Relaxed structures: In0.4375Ga0.5625Sb/In0.375Al0.625Sb on In0.375Al0.625Sb(110)

Each layer is strained to the substrate's lattice, and an alloy is one quasirandom cell.

Bulk In0.4375Ga0.5625Sb, strained in its (110) plane (9 Ga, 7 In and 16 Sb atoms), relaxed in r2SCAN+rVV10:
32
Lattice="8.9095 0 0 0 12.6 0 0 0 8.8922" pbc="T T T"
Sb 2.316 4.7 1.008
Sb 6.683 10.907 1.007
In 4.495 0.045 1.076
In 8.871 0.046 1.079
Sb 6.601 4.6 1.115
Ga 4.493 6.235 1.074
In 8.88 6.252 1.077
Sb 2.228 11.023 1.117
Sb 4.457 7.685 3.34
Sb 4.555 1.575 3.433
Sb 8.803 1.601 3.422
In 2.239 3.171 3.378
Ga 6.663 3.17 3.387
Sb 0.003 7.769 3.44
In 2.252 9.425 3.4
In 6.662 9.422 3.39
Ga 4.486 0.055 5.593
Ga 8.873 0.066 5.596
Sb 6.681 4.725 5.562
Ga 4.486 6.251 5.586
Ga 8.876 6.253 5.594
Sb 2.235 11.222 5.563
Sb 2.226 4.826 5.655
Sb 6.668 11.109 5.658
Sb 0 1.707 7.699
Sb 4.456 1.68 7.68
Ga 2.246 3.183 7.727
Ga 6.666 3.176 7.737
Sb 8.809 7.879 7.675
In 2.248 9.427 7.724
Ga 6.66 9.421 7.719
Sb 4.554 7.793 7.763

A superlattice of the two layers (20 Al, 18 Ga, 26 In and 64 Sb atoms), relaxed in r2SCAN:
128
Lattice="8.9095 0 0 0 12.6 0 0 0 35.5801" pbc="T T T"
Sb 6.679 10.894 1.042
Sb 2.23 10.96 0.995
In 4.486 0.003 1.093
In 8.876 0.008 1.083
Sb 6.591 4.623 1.091
Sb 2.317 4.762 1.116
Ga 4.487 6.279 1.11
In 8.874 6.287 1.115
Sb 4.547 1.58 3.425
Sb 8.807 1.597 3.409
In 2.234 3.176 3.428
Ga 6.663 3.177 3.366
Sb 4.461 7.705 3.373
In 2.248 9.435 3.352
In 6.666 9.427 3.43
Sb 0 7.777 3.485
Sb 2.235 11.228 5.531
Ga 4.484 0.07 5.6
Ga 8.875 0.08 5.597
Sb 6.679 4.716 5.564
Ga 4.485 6.251 5.6
Ga 8.874 6.252 5.628
Sb 2.225 4.826 5.696
Sb 6.668 11.127 5.679
Sb 0.001 1.706 7.709
Sb 4.453 1.674 7.709
Ga 6.663 3.172 7.745
Sb 8.807 7.888 7.699
In 2.247 9.441 7.71
Ga 6.657 9.432 7.736
Ga 2.246 3.181 7.759
Sb 4.553 7.803 7.763
Sb 2.316 4.707 9.919
Sb 6.681 10.903 9.928
In 4.491 0.041 10.009
In 8.869 0.042 9.98
Sb 6.599 4.604 10.013
Ga 4.492 6.238 9.953
In 8.879 6.257 9.987
Sb 2.225 11.013 10.022
Sb 4.457 7.674 12.215
Sb 8.802 1.616 12.31
In 2.238 3.181 12.285
Ga 6.659 3.179 12.294
In 2.254 9.418 12.319
In 6.661 9.412 12.311
Sb 4.551 1.585 12.369
Sb 0.003 7.755 12.36
Ga 4.485 0.072 14.542
Ga 8.874 0.078 14.474
Sb 6.675 4.702 14.496
Ga 4.485 6.24 14.451
Ga 8.875 6.245 14.522
Sb 2.23 11.239 14.47
Sb 2.23 4.805 14.579
Sb 6.675 11.135 14.554
Sb 4.551 7.892 16.528
Sb 0.002 1.655 16.607
Ga 2.243 3.133 16.636
Sb 8.802 7.919 16.573
Ga 6.662 9.486 16.633
Sb 4.453 1.598 16.716
Ga 6.667 3.124 16.665
In 2.234 9.487 16.665
Sb 2.225 4.663 18.782
Sb 6.682 4.555 18.923
In 4.49 6.308 18.865
In 8.872 6.307 18.863
Sb 6.591 10.948 18.859
Al 4.485 12.597 18.891
In 8.881 12.595 18.892
Sb 2.32 11.042 19.012
Sb 4.552 1.458 21.135
In 2.263 3.097 21.099
Sb 0 8.046 21.073
Al 6.657 9.491 21.11
Sb 8.824 1.559 21.231
Al 6.654 3.102 21.173
Sb 4.465 7.942 21.18
Al 2.261 9.496 21.187
Sb 6.586 4.685 23.347
Sb 2.321 4.829 23.294
In 8.874 6.348 23.311
Al 4.489 6.351 23.329
Sb 6.684 11.009 23.324
Al 4.484 12.542 23.34
Al 8.884 12.549 23.347
Sb 2.23 11.061 23.374
Sb 4.545 1.461 25.543
Sb 8.825 1.554 25.468
In 2.26 3.104 25.497
Al 6.654 3.109 25.533
Sb 4.467 7.942 25.477
Sb 8.906 8.039 25.549
Al 6.66 9.478 25.524
Al 2.259 9.487 25.552
Sb 6.68 4.567 27.788
Sb 2.226 4.716 27.771
In 4.492 6.34 27.807
In 8.869 6.337 27.779
Sb 6.589 10.93 27.769
Sb 2.325 10.977 27.784
Al 4.485 12.553 27.758
In 8.887 12.555 27.786
Sb 4.545 1.446 29.979
In 2.259 3.085 30.033
Al 6.655 3.094 30.034
Sb 8.905 8.058 29.994
Al 2.259 9.5 30.026
Al 6.659 9.494 30.023
Sb 8.825 1.535 30.117
Sb 4.469 7.959 30.128
Sb 6.588 4.693 32.202
Sb 2.317 4.842 32.204
In 8.872 6.348 32.213
Sb 2.233 11.046 32.228
Sb 6.679 10.999 32.24
Al 4.483 12.537 32.189
Al 4.488 6.352 32.27
Al 8.883 12.548 32.259
Sb 4.544 1.536 34.32
Sb 8.82 1.606 34.356
In 2.258 3.146 34.416
Al 6.645 3.157 34.403
Al 2.265 9.437 34.397
Al 6.653 9.425 34.417
Sb 4.468 7.853 34.497
Sb 8.907 8.005 34.47
